La2Bi2In2O (I4/mmm)

This crystal was modelled from La2Sc2In2O (I4/mmm; itself a constructed crystal) by replacing Sc by Y, then replacing Y by Bi.

How was it computed?
The geometry is from r2SCAN (500 eV cutoff) under symmetry constraints. Values from the hybrid HSE06, PBEsol and the hybrid HISS follow a separate relaxation.

Computing times, on virtual CPUs of a shared AMD EPYC server
Method | k-points | One run
r2SCAN | 8×8×8 | 82 s on 1 CPU
PBEsol | 8×8×8 | 44 s on 1 CPU
r2SCAN (second run) | 8×8×8 | 61 s on 1 CPU
HSE06 | 7×7×7 | 59 s on 8 CPUs
HISS | 7×7×7 | 55 s on 8 CPUs
One run is the wall time to compute the 7-atom cell from scratch, at fixed geometry with those k-points, plus any analysis of its bands, orbitals and charges, which differs between methods.

HSE06 tends to make a metal's bands too wide and its moments too large, so a GGA is often nearer to measurement. HISS tends to make a metal's bands too wide and its moments too large, so a GGA is often nearer to measurement. HISS is a doubly range-separated hybrid on PBE, with exact exchange only at middle range. The density of states is a broadened average over interpolated bands, and can be 20% or more from the value at the Fermi level itself.

Where are the atoms?
data_La2Bi2In2O
_symmetry_space_group_name_H-M 'I4/mmm'
_symmetry_Int_Tables_number 139
_cell_length_a 5.102
_cell_length_b 5.102
_cell_length_c 15.854
_cell_angle_alpha 90
_cell_angle_beta 90
_cell_angle_gamma 90
loop_
_atom_site_label
_atom_site_fract_x
_atom_site_fract_y
_atom_site_fract_z
O1 0 0 0
Bi1 0 0.5 0
In1 0 0 0.3593
La1 0 0 0.1503

What does the calculation predict?
Property | Method and value
Formation energy (eV/atom) | r2SCAN gives −0.756, HSE06 gives −0.700, PBEsol gives −0.701
Volume per atom (Å³) | r2SCAN gives 29.47, HSE06 gives 29.52, PBEsol gives 28.31, HISS gives 29.41
Bulk modulus (GPa) | r2SCAN gives 42, HSE06 gives 39, PBEsol gives 47, HISS gives 40
Density of states at E_F (states/eV per atom) | r2SCAN gives 0.53, HSE06 gives 0.47, PBEsol gives 0.55, HISS gives 0.47
Shear modulus (GPa) | r2SCAN gives 14, PBEsol gives 13
Debye temperature from elasticity (K) | r2SCAN gives 146, PBEsol gives 140

It has no band gap in r2SCAN. It has none in HSE06 or HISS either. The machine-learned potential MACE-MPA-0 has no result, as it relaxes the crystal to another structure.

What is known of its stability?
At 0 K, PBEsol finds no imaginary vibration at the zone centre.